Relaxed crystal structures

Au2(SO3)Se3 (Pmma), relaxed in r2SCAN+rVV10:
{"group": "Pmma", "cell": {"a": 8.973, "b": 3.693, "c": 12.24}, "sites": [["Au", "2a", 0, 0, 0], ["Au", "2f", 0.25, 0.5, 0.1922], ["O", "2f", 0.25, 0.5, 0.4388], ["O", "4j", 0.1117, 0.5, 0.6138], ["Se", "2e", 0.25, 0, 0.9076], ["Se", "4i", 0.0644, 0, 0.1963], ["S", "2f", 0.25, 0.5, 0.5558]]}

Au2(SO3)Se3 (P21), relaxed in r2SCAN+rVV10:
{"group": "P2_1", "cell": {"a": 6.278, "b": 3.776, "c": 45.374, "beta": 90.13}, "sites": [["S", "2a", 0.1621, 0.0547, -0.0069], ["O", "2a", 0.3109, 0.2389, 0.0106], ["O", "2a", 0.211, 0.8693, 0.9671], ["O", "2a", 0.036, 0.8068, 0.0165], ["S", "2a", 0.6632, 0.0009, 0.1091], ["S", "2a", 0.3445, 0.5, 0.093], ["O", "2a", 0.7031, 0.1881, 0.1355], ["O", "2a", 0.8172, 0.8154, 0.0927], ["O", "2a", 0.4615, 0.7489, 0.1173], ["O", "2a", 0.3043, 0.6881, 0.0667], ["O", "2a", 0.1903, 0.3122, 0.1092], ["O", "2a", 0.546, 0.2495, 0.0849], ["Au", "2a", 0.2627, 0.2359, 0.2001], ["Au", "2a", 0.7639, 0.7352, 0.2015], ["Se", "2a", 0.0885, 0.736, 0.1729], ["Se", "2a", 0.4314, 0.7358, 0.2281], ["Au", "2a", 0.0746, 0.7356, 0.2887], ["Au", "2a", 0.5746, 0.2357, 0.2887], ["Se", "2a", 0.9042, 0.2356, 0.2608], ["Se", "2a", 0.2449, 0.2356, 0.3166], ["Au", "2a", 0.8859, 0.2356, 0.3767], ["Au", "2a", 0.3873, 0.7356, 0.3765], ["Se", "2a", 0.716, 0.7356, 0.3489], ["Se", "2a", 0.0587, 0.7356, 0.4042], ["Se", "2a", 0.4174, 0.7361, 0.465], ["Se", "2a", 0.9056, 0.2361, 0.4656], ["Se", "2a", 0.7468, 0.7362, 0.4996]]}

Au2(Se2)2(S2O6) (C2/m), no spin, relaxed in r2SCAN+rVV10:
{"group": "C2/m", "cell": {"a": 8.977, "b": 7.4, "c": 8.395, "beta": 114.42}, "sites": [["Au", "2a", 0, 0, 0], ["Au", "2b", 0, 0.5, 0], ["Se", "8j", 0.2059, 0.2484, 0.1181], ["S", "4i", 0.9094, 0, 0.5537], ["O", "8j", 0.9452, 0.1653, 0.6594], ["O", "4i", 0.7529, 0, 0.403]]}

Au2(SO3)Se3 (P-1), relaxed in r2SCAN+rVV10:
{"group": "P-1", "cell": {"a": 12.204, "b": 7.355, "c": 8.433, "alpha": 95.73, "beta": 83.75, "gamma": 91.84}, "sites": [["Au", "2i", 0.0026, 0.2496, -0.0003], ["Au", "2i", 0.3325, 0.2429, 0.7366], ["Au", "2i", 0.3395, 0.744, 0.7333], ["Au", "1d", 0.5, 0, 0], ["Au", "1e", 0.5, 0.5, 0], ["Se", "2i", 0.1399, 0.002, 1.0054], ["Se", "2i", 0.1382, 0.5149, 1.0108], ["Se", "2i", 0.1975, 0.9788, 0.7207], ["Se", "2i", 0.198, 0.4926, 0.7278], ["Se", "2i", 0.4747, 1.0046, 0.7216], ["Se", "2i", 0.4736, 0.4928, 0.722], ["S", "2i", 0.2578, 0.2997, 0.3376], ["S", "2i", 0.0854, 0.223, 0.3835], ["O", "2i", 0.3159, 0.1625, 0.4087], ["O", "2i", 0.2664, 0.4846, 0.4197], ["O", "2i", 0.0793, 0.0381, 0.2997], ["O", "2i", 0.0268, 0.3579, 0.3103], ["O", "2i", 0.2811, 0.2923, 0.1632], ["O", "2i", 0.0648, 0.229, 0.5561]]}

Au2(SO3)Se3 (P1), relaxed in r2SCAN+rVV10:
{"group": "P1", "cell": {"a": 13.813, "b": 7.302, "c": 9.446, "alpha": 100.47, "beta": 102.11, "gamma": 93.37}, "sites": [["Au", "1a", 0.1236, 0.244, 0.9027], ["Au", "1a", 0.1289, 0.7473, 0.9093], ["Au", "1a", 0.8595, 0.2561, 0.1136], ["Au", "1a", 0.8566, 0.7549, 0.1136], ["Au", "1a", 0.3915, 0.2118, 0.7017], ["Au", "1a", 0.383, 0.7195, 0.6956], ["Au", "1a", 0.5976, 0.2967, 0.3235], ["Au", "1a", 0.6071, 0.7961, 0.3288], ["Au", "1a", 0.4929, -0.0058, 0.0184], ["Au", "1a", 0.4927, 0.5187, 0.0007], ["Se", "1a", -0.0032, 0.9713, 0.8871], ["Se", "1a", 0.0008, 0.4796, 0.8778], ["Se", "1a", 0.9841, 0.0218, 0.1385], ["Se", "1a", 0.9864, 0.527, 0.1296], ["Se", "1a", 0.2531, 1.0167, 0.9138], ["Se", "1a", 0.2493, 0.5075, 0.9194], ["Se", "1a", 0.7354, -0.0038, 0.1074], ["Se", "1a", 0.7312, 0.4884, 0.1093], ["Se", "1a", 0.2549, 0.9525, 0.6549], ["Se", "1a", 0.2702, 0.4258, 0.6094], ["Se", "1a", 0.7246, 0.0869, 0.4072], ["Se", "1a", 0.731, 0.5592, 0.3692], ["S", "1a", 0.5023, 0.9859, 0.7745], ["Se", "1a", 0.5109, 0.4981, 0.7466], ["Se", "1a", 0.4781, 0.0123, 0.2736], ["Se", "1a", 0.477, 0.5274, 0.2542], ["S", "1a", -0.0225, 0.9512, 0.5021], ["S", "1a", 0.0406, 0.5779, 0.5045], ["O", "1a", 0.0152, 0.7823, 0.5915], ["O", "1a", -0.0314, 0.0947, 0.6239], ["O", "1a", 0.0538, 0.9916, 0.4256], ["O", "1a", 0.8827, 0.8698, 0.4041], ["O", "1a", 0.0576, 0.4781, 0.6248], ["O", "1a", 0.9517, 0.5056, 0.3904], ["O", "1a", 0.1278, 0.6201, 0.4498], ["S", "1a", 0.253, 0.2254, 0.2955], ["O", "1a", 0.2538, 0.0641, 0.3647], ["O", "1a", 0.3056, 0.402, 0.4226], ["O", "1a", 0.1546, 0.2719, 0.2301], ["O", "1a", 0.3196, 0.2222, 0.1926], ["S", "1a", 0.7444, 0.2812, 0.7314], ["O", "1a", 0.6923, 0.1107, 0.6039], ["O", "1a", 0.7636, 0.4386, 0.6636], ["O", "1a", 0.8343, 0.2191, 0.8142], ["O", "1a", 0.6707, 0.3092, 0.8239]]}

Au10Se15S7O21 (P1), no spin, relaxed in r2SCAN+rVV10:
{"group": "P1", "cell": {"a": 14.346, "b": 7.348, "c": 9.594, "alpha": 100.64, "beta": 103.54, "gamma": 90.17}, "sites": [["Au", "1a", 0.1236, 0.244, 0.9072], ["Au", "1a", 0.1215, 0.7429, 0.9032], ["Au", "1a", 0.8785, 0.2963, 0.1277], ["Au", "1a", 0.8767, 0.7935, 0.125], ["Au", "1a", 0.3752, 0.1893, 0.7084], ["Au", "1a", 0.3784, 0.6986, 0.7126], ["Au", "1a", 0.621, 0.3342, 0.311], ["Au", "1a", 0.6229, 0.8328, 0.3134], ["Au", "1a", 0.4985, 0.0128, 0.0009], ["Au", "1a", 0.4976, 0.5126, 0.0135], ["Se", "1a", 0.0002, 0.9928, 0.8912], ["Se", "1a", 0.001, 0.4854, 0.8857], ["Se", "1a", 0.9972, 0.0487, 0.1457], ["Se", "1a", 1.0003, 0.5506, 0.1407], ["Se", "1a", 0.2431, 0.9953, 0.9143], ["Se", "1a", 0.2434, 0.4974, 0.9185], ["Se", "1a", 0.7569, 0.0412, 0.11], ["Se", "1a", 0.7565, 0.5408, 0.1205], ["Se", "1a", 0.2505, 0.927, 0.6621], ["Se", "1a", 0.2576, 0.4364, 0.666], ["Se", "1a", 0.743, 0.0985, 0.3585], ["Se", "1a", 0.7436, 0.5953, 0.3698], ["S", "1a", 0.4885, 0.9576, 0.7527], ["Se", "1a", 0.4958, 0.4529, 0.7563], ["Se", "1a", 0.5039, 0.0687, 0.2592], ["Se", "1a", 0.5007, 0.5743, 0.2716], ["S", "1a", 0.9981, 0.8507, 0.5102], ["S", "1a", 0.0103, 0.4473, 0.5056], ["O", "1a", 1.0056, 0.666, 0.5864], ["O", "1a", 1.0297, 0.9907, 0.6422], ["O", "1a", 0.063, 0.8324, 0.4146], ["O", "1a", 0.898, 0.8562, 0.4362], ["O", "1a", 0.0442, 0.369, 0.6355], ["O", "1a", 0.9131, 0.3882, 0.4247], ["O", "1a", 0.0784, 0.4452, 0.4163], ["S", "1a", 0.2693, 0.8723, 0.2808], ["S", "1a", 0.2746, 0.2797, 0.2864], ["O", "1a", 0.2912, 0.792, 0.4105], ["O", "1a", 0.2895, 0.0926, 0.3601], ["O", "1a", 0.3392, 0.2721, 0.1892], ["O", "1a", 0.1699, 0.8518, 0.1984], ["O", "1a", 0.3042, 0.4168, 0.4196], ["O", "1a", 0.1747, 0.2738, 0.209], ["O", "1a", 0.3358, 0.8308, 0.1871], ["S", "1a", 0.7256, 0.6322, 0.7601], ["S", "1a", 0.7561, 0.2286, 0.7199], ["O", "1a", 0.7245, 0.426, 0.8093], ["O", "1a", 0.6676, 0.7294, 0.8525], ["O", "1a", 0.8259, 0.6945, 0.7994], ["O", "1a", 0.6801, 0.6006, 0.6052], ["O", "1a", 0.7704, 0.1193, 0.8334], ["O", "1a", 0.6732, 0.1665, 0.5988], ["O", "1a", 0.8415, 0.2739, 0.6753]]}

Au2(SO3)Se3 (P1), relaxed in r2SCAN+rVV10:
{"group": "P1", "cell": {"a": 17.808, "b": 7.361, "c": 9.65, "alpha": 100.06, "beta": 83.57, "gamma": 89.93}, "sites": [["Se", "1a", 0.6366, 0.168, 0.6536], ["Se", "1a", 0.6384, 0.6686, 0.6565], ["Au", "1a", 0.7297, 0.4012, 0.5864], ["Au", "1a", 0.7308, 0.9043, 0.5892], ["Se", "1a", 0.8273, 0.1427, 0.5324], ["Se", "1a", 0.8254, 0.6414, 0.5467], ["Se", "1a", 0.8192, 0.083, 0.2846], ["Se", "1a", 0.8209, 0.5847, 0.2983], ["Au", "1a", 0.9151, 0.3198, 0.23], ["Au", "1a", 0.9139, 0.8192, 0.2277], ["Se", "1a", 0.0088, 0.0546, 0.1718], ["Se", "1a", 0.0091, 0.5567, 0.1711], ["Se", "1a", 0.0159, 0.9994, 0.917], ["Se", "1a", 0.0136, 0.4893, 0.918], ["Au", "1a", 0.1127, 0.2414, 0.8992], ["Au", "1a", 0.11, 0.7381, 0.8949], ["Se", "1a", 0.205, 0.983, 0.8784], ["Se", "1a", 0.2067, 0.4861, 0.8721], ["Au", "1a", 0.2098, 0.0416, 0.1325], ["Au", "1a", 0.2128, 0.5479, 0.125], ["Se", "1a", 0.2171, 0.105, 0.3856], ["Se", "1a", 0.2194, 0.6043, 0.3778], ["Au", "1a", 0.3125, 0.3473, 0.3567], ["Au", "1a", 0.3126, 0.85, 0.3565], ["Se", "1a", 0.4095, 0.0935, 0.3368], ["Se", "1a", 0.4075, 0.5903, 0.3216], ["Se", "1a", 0.4212, 0.0338, 0.0824], ["Se", "1a", 0.4203, 0.5283, 0.0666], ["Au", "1a", 0.5171, 0.2709, 0.0359], ["Au", "1a", 0.5167, 0.7728, 0.0383], ["Se", "1a", 0.6129, 0.0142, 0.007], ["Se", "1a", 0.611, 0.5115, -0.0077], ["Au", "1a", 0.6097, 0.0712, 0.2628], ["Au", "1a", 0.6133, 0.5748, 0.2474], ["S", "1a", 0.5605, 0.1275, 0.4937], ["Se", "1a", 0.5568, 0.6293, 0.4867], ["S", "1a", 0.8009, 0.6954, 0.9556], ["S", "1a", 0.8153, 0.2872, 0.9006], ["O", "1a", 0.8018, 0.4904, 1.0072], ["O", "1a", 0.7557, 0.8006, 0.0771], ["O", "1a", 0.8796, 0.7443, 0.9374], ["O", "1a", 0.7646, 0.6684, 0.8262], ["O", "1a", 0.8431, 0.1775, 0.9954], ["O", "1a", 0.7407, 0.2364, 0.8613], ["O", "1a", 0.8692, 0.3179, 0.7835], ["S", "1a", 1.0379, 0.8426, 0.5299], ["S", "1a", 0.0377, 0.4349, 0.5267], ["O", "1a", 0.0509, 0.6532, 0.5944], ["O", "1a", 0.0631, 0.9742, 0.6441], ["O", "1a", 0.0861, 0.8252, 0.396], ["O", "1a", 0.9581, 0.8539, 0.5135], ["O", "1a", 0.0584, 0.3528, 0.6427], ["O", "1a", 0.9588, 0.421, 0.5023], ["O", "1a", 0.0887, 0.3908, 0.3963], ["S", "1a", 0.3879, 0.1662, 0.7532], ["S", "1a", 0.395, 0.7594, 0.7517], ["O", "1a", 0.3306, 0.2012, 0.8758], ["O", "1a", 0.4626, 0.6612, 0.7693], ["O", "1a", 0.4515, 0.2869, 0.7655], ["O", "1a", 0.3565, 0.1381, 0.6189], ["O", "1a", 0.3363, 0.7698, 0.8709], ["O", "1a", 0.3673, 0.7159, 0.6145], ["O", "1a", 0.4308, 0.9696, 0.763]]}

Au2(SO3)Se3 (P1), relaxed in r2SCAN+rVV10:
{"group": "P1", "cell": {"a": 20.931, "b": 7.352, "c": 9.426, "alpha": 99.03, "beta": 92.01, "gamma": 89.63}, "sites": [["Se", "1a", 0.6878, 0.129, 0.4845], ["Se", "1a", 0.6883, 0.6184, 0.4889], ["Se", "1a", 0.1869, 0.1139, 0.4704], ["Se", "1a", 0.1891, 0.6164, 0.4759], ["Au", "1a", 0.7693, 0.3745, 0.5011], ["Au", "1a", 0.7664, 0.8747, 0.4981], ["Au", "1a", 0.2675, 0.3638, 0.4812], ["Au", "1a", 0.2682, 0.8662, 0.4817], ["Se", "1a", 0.8495, 0.1217, 0.5033], ["Se", "1a", 0.8488, 0.63, 0.5174], ["Se", "1a", 0.349, 0.1146, 0.4775], ["Se", "1a", 0.3494, 0.6155, 0.4982], ["Se", "1a", 0.854, 0.0741, 0.2472], ["Se", "1a", 0.8549, 0.5748, 0.2604], ["Se", "1a", 0.3543, 0.0565, 0.2196], ["Se", "1a", 0.3561, 0.5599, 0.2413], ["Au", "1a", 0.935, 0.3176, 0.2248], ["Au", "1a", 0.9336, 0.8163, 0.2213], ["Au", "1a", 0.436, 0.3019, 0.2167], ["Au", "1a", 0.4362, 0.8013, 0.216], ["Se", "1a", 0.0136, 0.0572, 0.1932], ["Se", "1a", 0.0141, 0.5615, 0.1942], ["Se", "1a", 0.5163, 0.047, 0.1916], ["Se", "1a", 0.5181, 0.5514, 0.2404], ["Se", "1a", 0.0199, 1.0044, 0.9346], ["Se", "1a", 0.0202, 0.5021, 0.9374], ["Se", "1a", 0.5243, 0.9961, 0.9359], ["Se", "1a", 0.5267, 0.5026, 0.9265], ["Au", "1a", 0.1016, 0.2534, 0.9475], ["Au", "1a", 0.1019, 0.754, 0.9448], ["Au", "1a", 0.6043, 0.2504, 0.947], ["Au", "1a", 0.6072, 0.7529, 0.9546], ["Se", "1a", 0.1824, 0.0053, 0.9499], ["Se", "1a", 0.1813, 0.5027, 0.9553], ["Se", "1a", 0.6875, 0.0081, 0.9643], ["Se", "1a", 0.6839, 0.4995, 0.9673], ["Au", "1a", 0.1851, 0.0582, 0.2104], ["Au", "1a", 0.1852, 0.5611, 0.2154], ["Au", "1a", 0.6881, 0.0757, 0.2239], ["Au", "1a", 0.6855, 0.5515, 0.2279], ["S", "1a", 0.837, 0.6739, 0.905], ["S", "1a", 0.857, 0.2702, 0.8562], ["O", "1a", 0.8393, 0.468, 0.9587], ["O", "1a", 0.8021, 0.7743, 1.0225], ["O", "1a", 0.903, 0.727, 0.8984], ["O", "1a", 0.8013, 0.6481, 0.7682], ["O", "1a", 0.873, 0.158, 0.9659], ["O", "1a", 0.7984, 0.2151, 0.7735], ["O", "1a", 0.9096, 0.3102, 0.7707], ["S", "1a", 0.3335, 0.6847, 0.8905], ["S", "1a", 0.3635, 0.2896, 0.8298], ["O", "1a", 0.3363, 0.4755, 0.9353], ["O", "1a", 0.2935, 0.7741, 1.0041], ["O", "1a", 0.3988, 0.7482, 0.8984], ["O", "1a", 0.3018, 0.6639, 0.7489], ["O", "1a", 0.392, 0.1909, 0.938], ["O", "1a", 0.3061, 0.2029, 0.7582], ["O", "1a", 0.4072, 0.3559, 0.7344], ["S", "1a", 0.0354, 0.8443, 0.5579], ["S", "1a", 0.0341, 0.4376, 0.555], ["O", "1a", 0.047, 0.6545, 0.6279], ["O", "1a", 0.0597, 0.9751, 0.6787], ["O", "1a", 0.0746, 0.8295, 0.4324], ["O", "1a", 0.9675, 0.855, 0.5248], ["O", "1a", 0.0525, 0.3525, 0.6782], ["O", "1a", 0.9671, 0.425, 0.5107], ["O", "1a", 0.0765, 0.3963, 0.4353], ["S", "1a", 0.5151, 0.5675, 0.49], ["S", "1a", 0.5393, 0.8546, 0.5311], ["O", "1a", 0.5684, 0.8818, 0.6754], ["O", "1a", 0.4797, 0.9531, 0.5158], ["O", "1a", 0.5845, 0.8731, 0.4194]]}

Au2(SO3)Se3 (P1), relaxed in r2SCAN+rVV10:
{"group": "P1", "cell": {"a": 20.756, "b": 7.357, "c": 9.585, "alpha": 101.63, "beta": 92.01, "gamma": 88.93}, "sites": [["Au", "1a", 0.0819, 0.235, 0.869], ["Au", "1a", 0.0808, 0.7355, 0.866], ["Au", "1a", 0.9171, 0.3195, 0.1686], ["Au", "1a", 0.9159, 0.8167, 0.1646], ["Au", "1a", 0.2523, 0.1533, 0.5885], ["Au", "1a", 0.2531, 0.653, 0.5918], ["Au", "1a", 0.7445, 0.3883, 0.4291], ["Au", "1a", 0.7419, 0.8892, 0.4283], ["Au", "1a", 0.4147, 0.3006, 0.1341], ["Au", "1a", 0.4156, 0.7974, 0.1313], ["Au", "1a", 0.585, 0.2422, 0.8811], ["Au", "1a", 0.5871, 0.7424, 0.8827], ["Au", "1a", 0.338, 0.9729, 0.8404], ["Au", "1a", 0.336, 0.4726, 0.8607], ["Au", "1a", 0.6665, 0.0742, 0.1559], ["Au", "1a", 0.6645, 0.558, 0.1545], ["Se", "1a", -0.0009, 0.9981, 0.8904], ["Se", "1a", 0.0001, 0.4911, 0.8862], ["Se", "1a", -0.0033, 0.057, 0.1472], ["Se", "1a", -0.0012, 0.5592, 0.1422], ["Se", "1a", 0.1629, 0.9728, 0.8363], ["Se", "1a", 0.162, 0.4751, 0.8462], ["Se", "1a", 0.8354, 0.0782, 0.1892], ["Se", "1a", 0.8348, 0.5779, 0.194], ["Se", "1a", 0.1703, 0.9024, 0.5803], ["Se", "1a", 0.1699, 0.4098, 0.59], ["Se", "1a", 0.8252, 0.1368, 0.4434], ["Se", "1a", 0.8242, 0.6418, 0.4474], ["Se", "1a", 0.333, 0.8963, 0.582], ["Se", "1a", 0.3342, 0.4011, 0.6018], ["Se", "1a", 0.6628, 0.1449, 0.4143], ["Se", "1a", 0.6631, 0.634, 0.4135], ["Se", "1a", 0.3369, 0.0435, 0.0977], ["Se", "1a", 0.334, 0.5501, 0.1191], ["Se", "1a", 0.4967, 0.0476, 0.1329], ["Se", "1a", 0.4948, 0.5576, 0.1873], ["Se", "1a", 0.5045, 0.9929, 0.8781], ["Se", "1a", 0.5057, 0.4935, 0.8609], ["Se", "1a", 0.6682, 0.9967, 0.8984], ["Se", "1a", 0.6652, 0.489, 0.8958], ["S", "1a", 0.4803, 0.6083, 0.4284], ["S", "1a", 0.5122, 0.8915, 0.4684], ["O", "1a", 0.5398, 0.9171, 0.6128], ["O", "1a", 0.4564, 1.0077, 0.4504], ["O", "1a", 0.5604, 0.8891, 0.3604], ["S", "1a", 1.0009, 0.8519, 0.5095], ["S", "1a", 0.0019, 0.4488, 0.505], ["O", "1a", 0.0049, 0.6697, 0.5857], ["O", "1a", 0.0226, 0.9907, 0.6316], ["O", "1a", 0.045, 0.8194, 0.3939], ["O", "1a", 0.934, 0.8705, 0.4656], ["O", "1a", 0.0248, 0.3669, 0.6234], ["O", "1a", 0.9349, 0.4132, 0.4612], ["O", "1a", 0.0456, 0.4244, 0.389], ["S", "1a", 0.184, 0.8607, 0.1939], ["S", "1a", 0.1811, 0.2681, 0.2006], ["O", "1a", 0.2035, 0.7805, 0.3149], ["O", "1a", 0.1954, 0.081, 0.2679], ["O", "1a", 0.225, 0.2619, 0.0849], ["O", "1a", 0.1166, 0.8427, 0.149], ["O", "1a", 0.1969, 0.4058, 0.327], ["O", "1a", 0.1142, 0.2597, 0.1516], ["O", "1a", 0.2269, 0.8164, 0.0747], ["S", "1a", 0.8209, 0.6593, 0.8394], ["S", "1a", 0.8393, 0.2485, 0.799], ["O", "1a", 0.823, 0.4575, 0.8945], ["O", "1a", 0.7861, 0.7687, 0.9563], ["O", "1a", 0.8878, 0.7082, 0.8325], ["O", "1a", 0.7852, 0.6261, 0.704], ["O", "1a", 0.8429, 0.1428, 0.9109], ["O", "1a", 0.7838, 0.2041, 0.701], ["O", "1a", 0.8991, 0.2646, 0.73]]}

Au2(SO3)Se3 (P1), relaxed in r2SCAN+rVV10:
{"group": "P1", "cell": {"a": 18.29, "b": 7.392, "c": 9.354, "alpha": 100.16, "beta": 81.67, "gamma": 89.74}, "sites": [["Se", "1a", 0.6686, 0.152, 0.587], ["Se", "1a", 0.6689, 0.6437, 0.5849], ["Au", "1a", 0.7632, 0.3957, 0.5789], ["Au", "1a", 0.7602, 0.893, 0.5691], ["Se", "1a", 0.8556, 0.1337, 0.5521], ["Se", "1a", 0.8548, 0.646, 0.5675], ["Se", "1a", 0.8684, 0.076, 0.2893], ["Se", "1a", 0.8683, 0.5831, 0.304], ["Au", "1a", 0.9597, 0.3159, 0.2409], ["Au", "1a", 0.9612, 0.8153, 0.2423], ["Se", "1a", 0.0522, 0.0541, 0.186], ["Se", "1a", 0.0526, 0.5503, 0.181], ["Se", "1a", 0.0597, 0.9969, 0.9225], ["Se", "1a", 0.0565, 0.49, 0.9203], ["Au", "1a", 0.1535, 0.2387, 0.8972], ["Au", "1a", 0.1518, 0.7353, 0.895], ["Se", "1a", 0.244, 0.9804, 0.8777], ["Se", "1a", 0.2456, 0.4808, 0.8654], ["Au", "1a", 0.2451, 0.0398, 0.14], ["Au", "1a", 0.2496, 0.5472, 0.1265], ["Se", "1a", 0.2491, 0.1039, 0.4011], ["Se", "1a", 0.2517, 0.608, 0.3879], ["Au", "1a", 0.3408, 0.348, 0.3688], ["Au", "1a", 0.3437, 0.8504, 0.3692], ["Se", "1a", 0.4363, 0.0983, 0.3541], ["Se", "1a", 0.4351, 0.5877, 0.3373], ["Se", "1a", 0.4544, 0.0387, 0.0897], ["Se", "1a", 0.4539, 0.527, 0.0727], ["Au", "1a", 0.5485, 0.2792, 0.0678], ["Au", "1a", 0.5467, 0.7775, 0.0625], ["Se", "1a", 0.6396, 0.0248, 0.0597], ["Se", "1a", 0.6402, 0.5263, 0.0552], ["Au", "1a", 0.6533, 0.089, 0.3242], ["Au", "1a", 0.6553, 0.5787, 0.3199], ["Se", "1a", 0.571, 0.8523, 0.4121], ["S", "1a", 0.7329, 0.3113, 0.2407], ["S", "1a", 0.821, 0.7254, 0.9788], ["S", "1a", 0.8632, 0.3328, 0.8916], ["O", "1a", 0.8248, 0.5124, 1.0121], ["O", "1a", 0.7722, 0.8089, 0.1113], ["O", "1a", 0.896, 0.7872, 0.9686], ["O", "1a", 0.7874, 0.7135, 0.8456], ["O", "1a", 0.9008, 0.2372, 0.9836], ["O", "1a", 0.8002, 0.2354, 0.839], ["O", "1a", 0.9103, 0.4083, 0.7803], ["S", "1a", 0.075, 0.8417, 0.5427], ["S", "1a", 0.072, 0.4381, 0.5315], ["O", "1a", 0.0894, 0.6498, 0.6048], ["O", "1a", 0.1079, 0.9677, 0.651], ["O", "1a", 0.1167, 0.8199, 0.3959], ["O", "1a", 0.9961, 0.8637, 0.5483], ["O", "1a", 0.0868, 0.3443, 0.6477], ["O", "1a", 0.9958, 0.4424, 0.506], ["O", "1a", 0.1244, 0.3888, 0.3972], ["S", "1a", 0.4229, 0.1615, 0.7542], ["S", "1a", 0.4318, 0.7561, 0.7559], ["O", "1a", 0.3721, 0.2073, 0.8914], ["O", "1a", 0.4995, 0.657, 0.7577], ["O", "1a", 0.4858, 0.2767, 0.7418], ["O", "1a", 0.3838, 0.1264, 0.6273], ["O", "1a", 0.3778, 0.7678, 0.8882], ["O", "1a", 0.3985, 0.7141, 0.6224], ["O", "1a", 0.4654, 0.9659, 0.7608]]}

Au2(SO3)Se3 (P1), relaxed in r2SCAN+rVV10:
{"group": "P1", "cell": {"a": 16.039, "b": 7.346, "c": 9.633, "alpha": 90, "beta": 84.11, "gamma": 88.98}, "sites": [["Se", "1a", 0, 0.106, 0.394], ["Se", "1a", 0.0029, 0.6254, 0.4027], ["Au", "1a", 0.0962, 0.3613, 0.3261], ["Au", "1a", 0.1052, 0.8614, 0.3278], ["Se", "1a", 0.2011, 0.1152, 0.2533], ["Se", "1a", 0.2022, 0.6001, 0.2587], ["Se", "1a", 0.1791, 0.1232, 0.0101], ["Se", "1a", 0.1793, 0.6117, 0.0123], ["Au", "1a", 0.2872, 0.3628, 0.9653], ["Au", "1a", 0.2835, 0.8624, 0.961], ["Se", "1a", 0.391, 0.1078, 0.9271], ["Se", "1a", 0.3905, 0.6113, 0.9253], ["Au", "1a", 0.4446, 0.1092, 0.1598], ["Au", "1a", 0.4463, 0.6084, 0.1553], ["Se", "1a", 0.362, 0.8595, 0.2777], ["Se", "1a", 0.5304, 0.3514, 0.0415], ["Se", "1a", 0.5011, 0.1118, 0.389], ["Se", "1a", 0.5022, 0.6102, 0.3852], ["Au", "1a", 0.608, 0.3545, 0.3441], ["Au", "1a", 0.6051, 0.8578, 0.338], ["Se", "1a", 0.7144, 0.0991, 0.2927], ["Se", "1a", 0.7121, 0.6065, 0.2956], ["Se", "1a", 0.7074, 0.1067, 0.0461], ["Se", "1a", 0.7086, 0.6089, 0.0494], ["Au", "1a", 0.8123, 0.3537, -0.0051], ["Au", "1a", 0.8135, 0.854, -0.0064], ["Se", "1a", 0.9142, 0.1012, -0.0714], ["Se", "1a", 0.9159, 0.5983, -0.061], ["Au", "1a", 0.9559, 0.0993, 0.1623], ["Au", "1a", 0.9555, 0.6167, 0.1726], ["S", "1a", 0.207, 0.072, 0.6518], ["S", "1a", 0.29, 0.4013, 0.5304], ["O", "1a", 0.1644, 0.1924, 0.7586], ["O", "1a", 0.3237, 0.4018, 0.663], ["O", "1a", 0.3505, 0.3821, 0.4074], ["O", "1a", 0.2378, 0.2083, 0.5206], ["O", "1a", 0.1513, 0.9555, 0.5857], ["O", "1a", 0.2261, 0.5417, 0.5143], ["O", "1a", 0.2828, 0.9858, 0.6913], ["S", "1a", 0.6023, 0.8257, 0.7725], ["S", "1a", 0.629, 0.4415, 0.6972], ["O", "1a", 0.5774, 0.6136, 0.7868], ["O", "1a", 0.5578, 0.9006, 0.8981], ["O", "1a", 0.6948, 0.8275, 0.7801], ["O", "1a", 0.5792, 0.8901, 0.6408], ["O", "1a", 0.6806, 0.3646, 0.7983], ["O", "1a", 0.5613, 0.3314, 0.6616], ["O", "1a", 0.6769, 0.5305, 0.5805], ["S", "1a", 0.8469, 0.3898, 0.6006], ["O", "1a", 0.8474, 0.3923, 0.4499], ["O", "1a", 0.9274, 0.3538, 0.6511], ["S", "1a", 0.7809, 0.8639, 0.5869], ["O", "1a", 0.853, 0.7852, 0.646], ["O", "1a", 0.7777, 1.062, 0.5834]]}

Au2(SO3)Se3 (P21/m), relaxed in r2SCAN+rVV10:
{"group": "P2_1/m", "cell": {"a": 6.755, "b": 7.391, "c": 6.957, "beta": 101.06}, "sites": [["Au", "2a", 0, 0, 0], ["Au", "2e", 0.0046, 0.25, 0.5075], ["O", "2e", 0.3391, 0.25, 0.0481], ["O", "4f", 0.4251, 0.0837, 0.7712], ["Se", "2e", 0.7804, 0.25, 0.0781], ["Se", "4f", 0.1702, 0.5001, 0.3524], ["S", "2e", 0.4429, 0.25, 0.8834]]}

Au2Se3 (P21/m), no spin, relaxed in r2SCAN+rVV10:
{"group": "P2_1/m", "cell": {"a": 4.593, "b": 7.437, "c": 6.97, "beta": 93.67}, "sites": [["Au", "2a", 0, 0, 0], ["Au", "2e", 0.0068, 0.25, 0.5058], ["Se", "2e", 0.6501, 0.25, 0.0451], ["Se", "4f", 0.2411, 0.499, 0.329]]}

Au2(SO3)Se3 (C2/m), relaxed in r2SCAN+rVV10:
{"group": "C2/m", "cell": {"a": 13.946, "b": 7.395, "c": 6.744, "beta": 100.92}, "sites": [["Au", "2a", 0, 0, 0], ["Au", "2b", 0, 0.5, 0], ["Au", "4e", 0.25, 0.25, 0], ["Se", "4i", 0.789, 0, 0.7798], ["Se", "8j", 0.9257, 0.2518, 0.1696], ["S", "4i", 0.6919, 0, 0.4417], ["O", "4i", 0.7743, 0, 0.3379], ["O", "8j", 0.6359, 0.1662, 0.4236]]}
